Relaxed structures from a DFT study of Sc on Mo's site in free-standing monolayer 2H-MoS2

They can include metastable forms and reference structures, such as a clean host or a free molecule. Learned potentials proposed many of the starting structures, and made any amorphous part.

A slab (Mo35S72Sc, charge +2, net moment 1 μB), relaxed in r2SCAN+rVV10:
108
Lattice="19.0338 0 0 -9.5169 16.4837 0 0 0 19" pbc="T T F"
S 6.355 1.837 7.941
S 9.517 1.838 7.939
S 12.686 1.84 7.942
S -0.006 1.971 7.941
S 1.605 4.642 7.939
S 4.769 4.585 7.941
S 7.937 4.582 7.941
S 11.101 4.58 7.942
S 14.267 4.582 7.94
S -1.6 4.654 7.935
S -3.177 7.342 7.94
S 3.18 7.343 7.938
S 6.35 7.322 7.938
S 9.517 7.323 7.942
S 12.687 7.324 7.938
S 0.001 7.354 7.937
S -4.747 10.06 7.94
S -1.58 10.076 7.937
S 1.583 10.074 7.937
S 4.747 10.058 7.939
S 7.938 10.065 7.942
S 11.101 10.064 7.941
S -6.285 12.77 7.934
S -3.147 12.806 7.937
S -0.001 12.817 7.937
S 3.148 12.806 7.938
S 6.285 12.765 7.931
S -7.812 15.491 7.941
S 4.682 15.544 7.932
S 7.804 15.494 7.947
S -4.693 15.552 7.938
S -1.567 15.566 7.938
S 1.568 15.565 7.939
S 3.174 1.831 7.956
S 15.877 1.817 7.963
S 9.514 12.842 7.963
Sc 0.01 0.004 9.501
Mo 6.379 0.002 9.5
Mo 9.518 0.005 9.5
Mo 12.658 0.005 9.5
Mo 11.099 2.748 9.5
Mo 14.282 2.748 9.5
Mo 1.6 2.833 9.5
Mo 4.766 2.752 9.5
Mo 7.937 2.752 9.5
Mo -1.585 2.859 9.5
Mo 0.002 5.536 9.5
Mo 3.192 5.522 9.5
Mo 6.352 5.496 9.5
Mo 9.519 5.495 9.5
Mo 12.686 5.499 9.5
Mo 15.843 5.516 9.5
Mo 4.764 8.239 9.5
Mo 7.929 8.237 9.5
Mo 11.106 8.236 9.5
Mo 14.273 8.24 9.5
Mo -1.586 8.256 9.5
Mo 1.589 8.253 9.5
Mo -3.159 10.981 9.5
Mo 0.002 10.99 9.5
Mo 3.162 10.98 9.5
Mo 6.334 10.959 9.5
Mo 9.521 10.994 9.5
Mo 12.699 10.961 9.5
Mo -7.83 13.679 9.5
Mo -4.721 13.717 9.5
Mo -1.575 13.733 9.5
Mo 1.574 13.731 9.5
Mo 4.725 13.716 9.5
Mo 7.829 13.672 9.5
Mo 6.24 16.429 9.5
Mo -6.261 16.452 9.5
S 3.174 1.831 11.044
S 15.877 1.817 11.037
S 9.514 12.842 11.037
S 6.355 1.837 11.059
S 9.517 1.838 11.061
S 12.686 1.84 11.058
S -0.006 1.971 11.06
S 1.605 4.642 11.061
S 4.769 4.585 11.059
S 7.937 4.582 11.059
S 11.101 4.58 11.058
S 14.267 4.582 11.06
S -1.6 4.654 11.065
S -3.177 7.342 11.06
S 3.18 7.343 11.062
S 6.35 7.322 11.061
S 9.517 7.323 11.058
S 12.687 7.324 11.062
S 0.001 7.354 11.063
S -4.747 10.06 11.06
S -1.58 10.076 11.063
S 1.583 10.074 11.062
S 4.747 10.058 11.061
S 7.937 10.065 11.058
S 11.101 10.064 11.059
S -6.284 12.77 11.066
S -3.147 12.806 11.063
S -0.001 12.817 11.062
S 3.148 12.806 11.062
S 6.285 12.765 11.069
S -7.811 15.491 11.06
S 4.682 15.544 11.068
S 7.804 15.493 11.054
S -4.693 15.552 11.062
S -1.567 15.566 11.062
S 1.568 15.565 11.061

A slab (Mo35S72Sc, net moment 1 μB), relaxed in r2SCAN+rVV10:
108
Lattice="19.0338 0 0 -9.5169 16.4837 0 0 0 19" pbc="T T F"
S 6.35 1.834 7.945
S 9.519 1.833 7.942
S 12.685 1.833 7.943
S 0.006 1.961 7.939
S -1.598 4.635 7.943
S 1.601 4.642 7.938
S 4.765 4.58 7.943
S 7.934 4.578 7.944
S 11.102 4.579 7.943
S 14.272 4.581 7.944
S -3.174 7.34 7.939
S 3.178 7.34 7.941
S 6.349 7.323 7.943
S 9.519 7.322 7.943
S 12.689 7.323 7.943
S 0.002 7.351 7.938
S -4.743 10.058 7.939
S -1.579 10.073 7.939
S 1.584 10.074 7.939
S 4.749 10.06 7.94
S 7.932 10.066 7.943
S 11.104 10.067 7.944
S -6.289 12.773 7.935
S -3.145 12.804 7.939
S 0.004 12.814 7.939
S 3.152 12.806 7.937
S 6.297 12.775 7.937
S -7.805 15.495 7.936
S -4.689 15.543 7.935
S 4.704 15.549 7.942
S 7.822 15.498 7.938
S -1.566 15.562 7.939
S 1.573 15.562 7.939
S 3.164 1.818 7.964
S 15.868 1.828 7.956
S 9.525 12.833 7.963
Mo 9.52 -0.001 9.499
Mo 4.76 2.748 9.5
Mo 7.936 2.747 9.5
Mo 11.102 2.748 9.499
Mo 14.275 2.747 9.5
Mo -1.596 2.821 9.501
Mo 1.585 2.838 9.501
Mo -3.185 5.521 9.5
Mo 0.003 5.536 9.5
Mo 3.188 5.519 9.5
Mo 6.349 5.494 9.5
Mo 9.519 5.493 9.5
Mo 12.688 5.494 9.5
Mo -4.756 8.239 9.5
Mo 4.761 8.24 9.5
Mo 7.933 8.238 9.5
Mo 11.105 8.237 9.499
Mo -1.584 8.251 9.5
Mo 1.589 8.253 9.5
Mo -6.324 10.962 9.499
Mo -3.159 10.979 9.499
Mo 0.003 10.987 9.499
Mo 3.164 10.981 9.499
Mo 6.331 10.962 9.499
Mo 9.516 10.986 9.5
Mo -7.845 13.674 9.5
Mo -4.719 13.713 9.5
Mo -1.571 13.729 9.499
Mo 1.578 13.729 9.499
Mo 4.724 13.712 9.499
Mo 7.852 13.691 9.5
Mo -6.248 16.439 9.501
Sc -9.506 16.477 9.5
Mo -3.138 16.479 9.5
Mo 3.143 16.481 9.499
Mo 6.276 16.454 9.5
S 3.165 1.817 11.037
S 15.867 1.828 11.044
S 9.525 12.833 11.036
S 6.351 1.833 11.055
S 9.52 1.833 11.056
S 12.685 1.833 11.055
S 0.006 1.96 11.063
S -1.598 4.635 11.058
S 1.601 4.643 11.063
S 4.765 4.58 11.057
S 7.935 4.578 11.056
S 11.103 4.579 11.056
S 14.272 4.581 11.056
S -3.174 7.34 11.06
S 3.178 7.341 11.06
S 6.349 7.323 11.056
S 9.519 7.323 11.056
S 12.689 7.323 11.056
S 0.002 7.351 11.062
S -4.743 10.058 11.06
S -1.579 10.073 11.06
S 1.584 10.074 11.06
S 4.749 10.06 11.059
S 7.932 10.066 11.057
S 11.104 10.067 11.054
S -6.289 12.772 11.064
S -3.145 12.804 11.06
S 0.004 12.814 11.059
S 3.151 12.806 11.061
S 6.297 12.775 11.062
S -7.805 15.495 11.065
S -4.689 15.543 11.065
S 4.703 15.549 11.056
S 7.822 15.497 11.062
S -1.565 15.561 11.059
S 1.573 15.562 11.059

A slab (Mo35S72Sc, net moment 3 μB), relaxed in r2SCAN+rVV10:
108
Lattice="19.0338 0 0 -9.5169 16.4837 0 0 0 19" pbc="T T F"
S 6.349 1.834 7.944
S 9.517 1.833 7.942
S 12.685 1.834 7.943
S 0.001 1.954 7.924
S -1.597 4.636 7.935
S 1.598 4.637 7.935
S 4.763 4.581 7.944
S 7.933 4.579 7.944
S 11.102 4.58 7.943
S 14.271 4.581 7.943
S -3.175 7.34 7.94
S 0.001 7.349 7.94
S 3.176 7.34 7.941
S 6.347 7.325 7.943
S 9.517 7.324 7.943
S 12.688 7.325 7.942
S -4.747 10.063 7.939
S -1.581 10.075 7.939
S 1.583 10.075 7.939
S 4.748 10.063 7.94
S 7.931 10.068 7.943
S 11.104 10.068 7.943
S -6.299 12.782 7.934
S -3.151 12.808 7.939
S 0 12.816 7.939
S 3.152 12.808 7.939
S 6.3 12.782 7.934
S -7.824 15.507 7.923
S -4.702 15.548 7.934
S 4.703 15.548 7.934
S 7.825 15.507 7.924
S -1.571 15.564 7.94
S 1.572 15.563 7.94
S 3.163 1.826 7.963
S 15.872 1.826 7.962
S 9.517 12.832 7.962
Sc 0.001 0 9.499
Mo 9.517 0 9.499
Mo 4.762 2.749 9.5
Mo 7.934 2.748 9.5
Mo 11.101 2.748 9.499
Mo 14.272 2.749 9.499
Mo -1.592 2.838 9.5
Mo 1.593 2.838 9.501
Mo -3.183 5.518 9.5
Mo 0.001 5.53 9.5
Mo 3.184 5.518 9.5
Mo 6.347 5.496 9.5
Mo 9.517 5.494 9.499
Mo 12.687 5.496 9.499
Mo -4.758 8.242 9.499
Mo 4.759 8.242 9.499
Mo 7.931 8.239 9.499
Mo 11.104 8.239 9.499
Mo -1.586 8.253 9.499
Mo 1.588 8.253 9.5
Mo -6.329 10.968 9.499
Mo -3.162 10.982 9.499
Mo 0.001 10.989 9.499
Mo 3.163 10.982 9.499
Mo 6.33 10.967 9.499
Mo 9.518 10.985 9.499
Mo -7.855 13.686 9.499
Mo -4.727 13.718 9.499
Mo -1.575 13.731 9.499
Mo 1.576 13.731 9.499
Mo 4.728 13.718 9.499
Mo 7.856 13.686 9.5
Mo -6.262 16.443 9.5
Mo 6.264 16.444 9.5
Mo -3.146 16.481 9.499
Mo 3.147 16.481 9.499
S 3.163 1.826 11.038
S 15.871 1.826 11.037
S 9.517 12.831 11.037
S 6.35 1.834 11.056
S 9.518 1.833 11.056
S 12.685 1.834 11.055
S 0 1.953 11.077
S -1.597 4.637 11.065
S 1.598 4.637 11.065
S 4.764 4.581 11.056
S 7.933 4.579 11.055
S 11.102 4.579 11.055
S 14.271 4.581 11.056
S -3.176 7.341 11.058
S 0 7.35 11.06
S 3.177 7.341 11.059
S 6.347 7.325 11.056
S 9.517 7.324 11.055
S 12.688 7.325 11.056
S -4.747 10.063 11.058
S -1.582 10.076 11.059
S 1.583 10.076 11.06
S 4.748 10.063 11.059
S 7.931 10.068 11.055
S 11.104 10.068 11.055
S -6.299 12.782 11.064
S -3.151 12.808 11.059
S 0.001 12.816 11.059
S 3.152 12.808 11.059
S 6.3 12.782 11.064
S -7.824 15.506 11.076
S -4.702 15.548 11.065
S 4.703 15.548 11.064
S 7.826 15.507 11.076
S -1.571 15.563 11.058
S 1.572 15.563 11.058

A slab (Mo35S72Sc, charge +1, net moment 2 μB), relaxed in r2SCAN+rVV10:
108
Lattice="19.0338 0 0 -9.5169 16.4837 0 0 0 19" pbc="T T F"
S 6.352 1.836 7.942
S 9.518 1.835 7.941
S 12.685 1.837 7.943
S 0 1.973 7.943
S -1.601 4.65 7.937
S 1.604 4.649 7.937
S 4.768 4.581 7.942
S 7.935 4.58 7.942
S 11.102 4.58 7.943
S 14.269 4.58 7.943
S -3.177 7.342 7.94
S 3.18 7.342 7.939
S 6.35 7.323 7.941
S 9.518 7.322 7.942
S 12.687 7.323 7.941
S 0.002 7.354 7.938
S -4.745 10.059 7.939
S -1.581 10.075 7.939
S 1.583 10.075 7.939
S 4.748 10.059 7.939
S 7.934 10.064 7.942
S 11.103 10.064 7.943
S -6.29 12.77 7.937
S -3.146 12.805 7.938
S 0.001 12.815 7.939
S 3.149 12.805 7.938
S 6.293 12.77 7.937
S -7.806 15.496 7.942
S -4.688 15.545 7.937
S 4.69 15.546 7.937
S 7.809 15.497 7.944
S -1.567 15.564 7.939
S 1.57 15.564 7.94
S 3.163 1.824 7.961
S 15.874 1.824 7.962
S 9.519 12.832 7.961
Sc 0.003 -0.001 9.501
Mo 6.378 0.001 9.5
Mo 9.518 0.002 9.5
Mo 12.659 0.002 9.5
Mo 4.761 2.747 9.5
Mo 7.936 2.749 9.5
Mo 11.1 2.749 9.5
Mo 14.276 2.747 9.5
Mo -1.59 2.85 9.5
Mo 1.593 2.847 9.5
Mo -3.189 5.52 9.5
Mo 0.001 5.537 9.5
Mo 3.191 5.521 9.5
Mo 6.35 5.496 9.5
Mo 9.518 5.494 9.5
Mo 12.687 5.496 9.5
Mo 4.762 8.239 9.5
Mo 7.932 8.236 9.5
Mo 11.104 8.236 9.5
Mo 14.274 8.239 9.5
Mo -1.586 8.254 9.5
Mo 1.589 8.254 9.5
Mo -6.329 10.96 9.5
Mo -3.161 10.98 9.5
Mo 0.001 10.988 9.5
Mo 3.163 10.98 9.5
Mo 6.332 10.959 9.5
Mo 9.518 10.987 9.5
Mo -7.845 13.679 9.5
Mo -4.72 13.714 9.5
Mo -1.573 13.731 9.5
Mo 1.576 13.73 9.5
Mo 4.722 13.714 9.5
Mo 7.848 13.68 9.5
Mo -6.252 16.438 9.5
Mo 6.254 16.436 9.501
S 3.164 1.824 11.039
S 15.875 1.824 11.038
S 9.519 12.832 11.039
S 6.352 1.836 11.057
S 9.518 1.835 11.059
S 12.684 1.837 11.058
S 0.001 1.974 11.057
S -1.601 4.65 11.063
S 1.604 4.649 11.063
S 4.768 4.581 11.057
S 7.935 4.58 11.057
S 11.101 4.58 11.057
S 14.269 4.58 11.058
S -3.177 7.342 11.06
S 3.18 7.342 11.06
S 6.35 7.323 11.059
S 9.518 7.322 11.057
S 12.687 7.323 11.059
S 0.002 7.354 11.062
S -4.746 10.059 11.06
S -1.581 10.075 11.061
S 1.583 10.075 11.061
S 4.748 10.059 11.06
S 7.934 10.064 11.057
S 11.103 10.064 11.057
S -6.29 12.771 11.063
S -3.146 12.805 11.062
S 0.001 12.815 11.061
S 3.149 12.805 11.062
S 6.293 12.77 11.063
S -7.806 15.496 11.058
S -4.688 15.546 11.063
S 4.689 15.545 11.063
S 7.808 15.496 11.057
S -1.567 15.564 11.06
S 1.57 15.564 11.06

A slab (Mo35S72Sc, charge +1), relaxed in r2SCAN+rVV10:
108
Lattice="19.0338 0 0 -9.5169 16.4837 0 0 0 19" pbc="T T F"
S 6.343 1.838 7.943
S 9.515 1.835 7.94
S 12.676 1.834 7.939
S 0.011 1.981 7.944
S -1.607 4.642 7.942
S 4.762 4.576 7.943
S 7.929 4.579 7.942
S 11.097 4.582 7.94
S 14.265 4.582 7.944
S 1.597 4.667 7.928
S -3.18 7.345 7.936
S 3.177 7.344 7.94
S 6.346 7.324 7.94
S 9.516 7.321 7.94
S 12.682 7.323 7.94
S -0.002 7.357 7.937
S -4.747 10.059 7.936
S -1.583 10.076 7.938
S 1.583 10.079 7.937
S 4.748 10.063 7.937
S 7.926 10.062 7.939
S 11.099 10.064 7.945
S -6.301 12.772 7.942
S -3.147 12.805 7.937
S 0.003 12.816 7.937
S 3.151 12.809 7.933
S 6.306 12.781 7.945
S -7.796 15.504 7.944
S -4.677 15.535 7.928
S 7.823 15.507 7.941
S -1.568 15.564 7.94
S 1.571 15.565 7.937
S 4.704 15.555 7.945
S 3.138 1.812 7.975
S 15.863 1.843 7.95
S 9.527 12.818 7.951
Sc 0.005 0.003 9.499
Mo 6.373 0.002 9.499
Mo 9.517 0.002 9.498
Mo 12.657 0.005 9.498
Mo 4.749 2.743 9.5
Mo 7.931 2.747 9.499
Mo 14.266 2.744 9.499
Mo -1.618 2.828 9.499
Mo 11.098 2.752 9.498
Mo 1.571 2.885 9.501
Mo -3.191 5.527 9.499
Mo 0 5.54 9.499
Mo 3.187 5.519 9.5
Mo 6.344 5.496 9.499
Mo 9.513 5.493 9.499
Mo 12.681 5.497 9.499
Mo 4.759 8.242 9.499
Mo 7.931 8.236 9.499
Mo 11.1 8.235 9.499
Mo 14.272 8.241 9.499
Mo -1.59 8.255 9.499
Mo 1.587 8.259 9.499
Mo -6.326 10.958 9.499
Mo -3.164 10.981 9.499
Mo -0.001 10.99 9.498
Mo 3.164 10.986 9.498
Mo 6.332 10.96 9.498
Mo 9.508 10.984 9.499
Mo -7.877 13.669 9.5
Mo -4.72 13.715 9.499
Mo -1.572 13.729 9.498
Mo 1.578 13.732 9.498
Mo 4.72 13.715 9.498
Mo 7.88 13.706 9.499
Mo -6.232 16.404 9.501
Mo 6.293 16.457 9.498
S 3.138 1.812 11.028
S 15.863 1.843 11.047
S 9.527 12.818 11.047
S 6.344 1.838 11.057
S 9.516 1.835 11.057
S 12.676 1.834 11.058
S 0.011 1.98 11.055
S -1.607 4.642 11.057
S 4.763 4.576 11.057
S 7.929 4.579 11.056
S 11.097 4.581 11.057
S 14.265 4.582 11.053
S 1.597 4.668 11.072
S -3.18 7.345 11.061
S 3.177 7.345 11.058
S 6.346 7.325 11.057
S 9.516 7.321 11.057
S 12.682 7.323 11.057
S -0.002 7.357 11.061
S -4.746 10.059 11.061
S -1.583 10.076 11.059
S 1.583 10.08 11.06
S 4.748 10.064 11.059
S 7.925 10.062 11.058
S 11.099 10.064 11.053
S -6.3 12.772 11.057
S -3.147 12.804 11.06
S 0.003 12.816 11.059
S 3.15 12.809 11.063
S 6.305 12.781 11.051
S -7.796 15.504 11.056
S -4.675 15.534 11.072
S 7.823 15.507 11.057
S -1.568 15.564 11.058
S 1.572 15.565 11.059
S 4.704 15.555 11.051

A slab (Mo35S72Sc, charge +1, net moment 2 μB), relaxed in HSE06:
108
Lattice="18.902 0 0 -9.451 16.3696 0 0 0 19" pbc="T T F"
S 9.452 1.823 7.949
S -1.591 4.625 7.942
S 1.593 4.621 7.942
S -3.157 7.293 7.948
S 0.001 7.306 7.947
S 3.157 7.293 7.948
S 6.305 7.273 7.95
S 12.598 7.273 7.949
S -4.714 9.989 7.948
S -1.57 10.006 7.947
S 1.572 10.006 7.947
S 4.714 9.989 7.948
S -6.245 12.68 7.943
S -3.125 12.717 7.947
S 0 12.727 7.947
S 3.125 12.716 7.946
S 6.246 12.679 7.942
S -7.741 15.382 7.946
S -4.653 15.437 7.943
S 4.65 15.435 7.942
S -1.557 15.457 7.948
S 1.557 15.457 7.948
S 3.142 1.811 7.971
S 6.308 1.825 7.951
S 12.596 1.825 7.95
S 15.767 1.81 7.973
S -0.002 1.976 7.95
S 7.88 4.549 7.951
S 11.024 4.549 7.951
S 14.168 4.549 7.951
S 4.735 4.551 7.951
S 9.452 7.271 7.951
S 7.878 9.993 7.951
S 11.025 9.994 7.951
S 9.454 12.742 7.971
S 7.74 15.383 7.951
Mo 6.333 0 9.5
Mo 9.451 0.003 9.5
Mo 12.57 0.001 9.5
Mo 4.731 2.731 9.5
Mo 7.881 2.731 9.5
Mo 11.023 2.73 9.5
Mo 14.174 2.729 9.5
Mo -1.578 2.844 9.5
Mo 1.584 2.837 9.5
Mo -3.167 5.483 9.5
Mo 0.001 5.502 9.5
Mo 3.168 5.485 9.5
Mo 6.306 5.458 9.5
Mo 9.451 5.456 9.5
Mo 12.598 5.458 9.5
Mo -1.576 8.198 9.5
Mo 1.578 8.198 9.5
Mo 4.729 8.183 9.5
Mo 7.877 8.179 9.5
Mo 11.026 8.179 9.5
Mo 14.174 8.183 9.5
Mo -6.285 10.885 9.5
Mo -3.139 10.904 9.5
Mo 0 10.913 9.5
Mo 3.14 10.904 9.5
Mo 6.285 10.884 9.5
Mo 9.451 10.906 9.5
Mo -7.785 13.577 9.5
Mo -4.687 13.619 9.5
Mo -1.562 13.636 9.5
Mo 1.563 13.636 9.5
Mo 4.687 13.618 9.5
Mo 7.786 13.579 9.5
Mo -6.2 16.323 9.501
Mo 6.199 16.314 9.499
Sc -9.442 16.366 9.5
S 3.142 1.812 11.029
S 6.308 1.825 11.049
S 12.596 1.825 11.049
S 15.767 1.81 11.027
S 7.88 4.549 11.05
S 11.024 4.548 11.049
S 14.168 4.549 11.05
S 4.735 4.551 11.05
S 9.451 7.271 11.05
S 7.877 9.994 11.05
S 11.025 9.994 11.05
S 9.453 12.742 11.03
S 7.74 15.383 11.049
S 9.452 1.823 11.051
S -0.002 1.975 11.05
S -1.591 4.625 11.058
S 1.593 4.621 11.058
S -3.157 7.293 11.052
S 0.001 7.306 11.054
S 3.157 7.293 11.053
S 6.305 7.273 11.051
S 12.598 7.272 11.051
S -4.713 9.989 11.053
S -1.57 10.006 11.054
S 1.572 10.006 11.053
S 4.714 9.989 11.053
S -6.244 12.68 11.058
S -3.124 12.717 11.054
S 0 12.727 11.053
S 3.125 12.716 11.054
S 6.245 12.679 11.058
S -7.742 15.382 11.055
S -4.653 15.437 11.058
S 4.65 15.435 11.058
S -1.557 15.457 11.053
S 1.557 15.457 11.052

A slab (Mo35S72Sc, charge +1), relaxed in HSE06:
108
Lattice="18.902 0 0 -9.451 16.3696 0 0 0 19" pbc="T T F"
S 9.449 1.822 7.948
S 12.587 1.822 7.945
S 0.015 1.982 7.949
S 11.02 4.549 7.948
S -1.595 4.612 7.948
S 1.588 4.642 7.932
S -3.157 7.294 7.944
S -0.002 7.308 7.946
S 3.157 7.294 7.948
S 6.303 7.272 7.949
S 9.45 7.268 7.948
S 12.596 7.272 7.948
S -4.713 9.988 7.944
S -1.571 10.005 7.946
S 1.573 10.009 7.945
S 4.716 9.993 7.945
S 7.872 9.989 7.945
S -6.254 12.681 7.948
S -3.123 12.713 7.946
S 0.004 12.727 7.944
S 3.131 12.72 7.94
S -7.727 15.391 7.949
S -4.636 15.423 7.932
S 4.67 15.448 7.95
S 7.761 15.393 7.946
S -1.555 15.456 7.948
S 1.562 15.457 7.944
S 3.115 1.798 7.986
S 6.3 1.824 7.951
S 15.752 1.833 7.956
S 4.73 4.544 7.951
S 7.875 4.546 7.951
S 14.165 4.55 7.952
S 11.024 9.992 7.953
S 6.263 12.689 7.95
S 9.464 12.724 7.956
Sc 0.008 0.003 9.497
Mo 6.33 -0.001 9.5
Mo 9.453 0.001 9.498
Mo 12.569 0.005 9.496
Mo 4.721 2.725 9.501
Mo 7.876 2.727 9.5
Mo 11.021 2.732 9.498
Mo 14.165 2.723 9.497
Mo -1.614 2.812 9.498
Mo 1.561 2.88 9.5
Mo -3.166 5.489 9.499
Mo 0.002 5.503 9.5
Mo 3.165 5.482 9.5
Mo 6.3 5.457 9.5
Mo 9.448 5.454 9.499
Mo 12.593 5.458 9.499
Mo -1.579 8.198 9.499
Mo 1.577 8.202 9.499
Mo 4.728 8.186 9.499
Mo 7.877 8.177 9.499
Mo 11.024 8.176 9.499
Mo 14.174 8.183 9.499
Mo -6.28 10.882 9.499
Mo -3.141 10.902 9.499
Mo 0.001 10.913 9.498
Mo 3.143 10.91 9.497
Mo 6.289 10.882 9.497
Mo 9.441 10.905 9.498
Mo -7.823 13.565 9.498
Mo -4.684 13.619 9.499
Mo -1.559 13.633 9.498
Mo 1.57 13.636 9.497
Mo 4.689 13.62 9.496
Mo 7.827 13.61 9.496
Mo -6.176 16.28 9.5
Mo 6.249 16.341 9.496
S 3.114 1.797 11.015
S 6.301 1.824 11.049
S 9.451 1.821 11.049
S 12.588 1.821 11.049
S 15.752 1.832 11.039
S 0.014 1.98 11.048
S 4.73 4.544 11.05
S 7.876 4.546 11.048
S 11.021 4.549 11.049
S 14.165 4.549 11.044
S -1.596 4.611 11.05
S 6.303 7.273 11.049
S 9.45 7.269 11.049
S 12.595 7.271 11.049
S 7.871 9.99 11.05
S 11.023 9.992 11.044
S -6.255 12.681 11.05
S 6.263 12.69 11.042
S 9.463 12.725 11.039
S -7.729 15.391 11.048
S 4.67 15.448 11.042
S 7.76 15.393 11.046
S -1.553 15.455 11.05
S 1.563 15.456 11.05
S 1.587 4.643 11.068
S -3.158 7.293 11.054
S -0.002 7.308 11.053
S 3.157 7.296 11.05
S -4.713 9.988 11.054
S -1.57 10.006 11.052
S 1.574 10.01 11.051
S 4.716 9.994 11.05
S -3.122 12.713 11.052
S 0.006 12.727 11.051
S 3.132 12.721 11.053
S -4.636 15.422 11.068

A slab (Mo35S72Sc, charge +1), relaxed in HSE06:
108
Lattice="18.902 0 0 -9.451 16.3696 0 0 0 19" pbc="T T F"
S 6.312 1.823 7.95
S 9.453 1.822 7.949
S 7.881 4.549 7.949
S -1.588 4.634 7.937
S 1.594 4.615 7.943
S -3.157 7.293 7.949
S 0.002 7.306 7.946
S 3.157 7.293 7.946
S 6.306 7.273 7.949
S 9.452 7.27 7.95
S 12.599 7.272 7.949
S -4.715 9.992 7.947
S -1.572 10.007 7.947
S 1.571 10.006 7.947
S 4.714 9.989 7.946
S -6.254 12.688 7.946
S -3.128 12.719 7.946
S -0.001 12.727 7.947
S 3.125 12.714 7.947
S 6.251 12.681 7.944
S -7.756 15.39 7.935
S -4.664 15.441 7.946
S 4.643 15.427 7.938
S -1.56 15.456 7.947
S 1.556 15.456 7.95
S 3.151 1.818 7.966
S 12.6 1.824 7.951
S 15.779 1.802 7.981
S -0.009 1.974 7.951
S 11.026 4.547 7.951
S 14.171 4.545 7.951
S 4.736 4.552 7.951
S 7.877 9.992 7.951
S 11.028 9.992 7.95
S 9.452 12.732 7.967
S 7.737 15.39 7.952
Mo 6.331 0 9.499
Mo 9.449 0.003 9.5
Mo 12.572 0.001 9.501
Mo 4.735 2.731 9.499
Mo 7.882 2.731 9.499
Mo 11.025 2.728 9.5
Mo 14.178 2.727 9.501
Mo 1.598 2.826 9.5
Mo -1.566 2.865 9.501
Mo -3.166 5.481 9.5
Mo 0.001 5.501 9.5
Mo 3.167 5.486 9.499
Mo 6.308 5.458 9.499
Mo 9.453 5.455 9.499
Mo 12.601 5.457 9.5
Mo -1.576 8.199 9.5
Mo 1.579 8.197 9.5
Mo 4.728 8.183 9.499
Mo 7.878 8.178 9.499
Mo 11.027 8.178 9.5
Mo 14.173 8.185 9.5
Mo -6.285 10.886 9.5
Mo -3.141 10.906 9.5
Mo 0 10.913 9.5
Mo 3.141 10.903 9.5
Mo 6.283 10.883 9.5
Mo 9.453 10.903 9.5
Mo -7.805 13.586 9.5
Mo -4.691 13.621 9.5
Mo -1.565 13.636 9.5
Mo 1.562 13.634 9.501
Mo 4.687 13.618 9.501
Mo 7.803 13.573 9.501
Mo -6.218 16.336 9.5
Mo 6.187 16.293 9.501
Sc -9.433 16.359 9.5
S 3.151 1.818 11.033
S 6.312 1.823 11.049
S 15.779 1.803 11.021
S -0.009 1.974 11.05
S 7.881 4.549 11.049
S 11.025 4.548 11.048
S 4.736 4.552 11.048
S 6.306 7.272 11.049
S 9.452 7.27 11.049
S 7.877 9.992 11.048
S 11.028 9.992 11.05
S 9.452 12.732 11.034
S 9.452 1.822 11.051
S 12.599 1.825 11.05
S 14.17 4.546 11.05
S -1.588 4.635 11.064
S 1.595 4.615 11.056
S -3.157 7.294 11.051
S 0.002 7.306 11.054
S 3.158 7.292 11.053
S 12.599 7.272 11.051
S -4.715 9.992 11.053
S -1.572 10.007 11.054
S 1.571 10.005 11.053
S 4.714 9.988 11.053
S -6.254 12.688 11.054
S -3.129 12.719 11.054
S -0.002 12.726 11.054
S 3.124 12.714 11.054
S 6.252 12.68 11.057
S -7.755 15.391 11.065
S -4.664 15.442 11.053
S 4.643 15.427 11.064
S 7.737 15.39 11.05
S -1.56 15.456 11.053
S 1.556 15.456 11.052
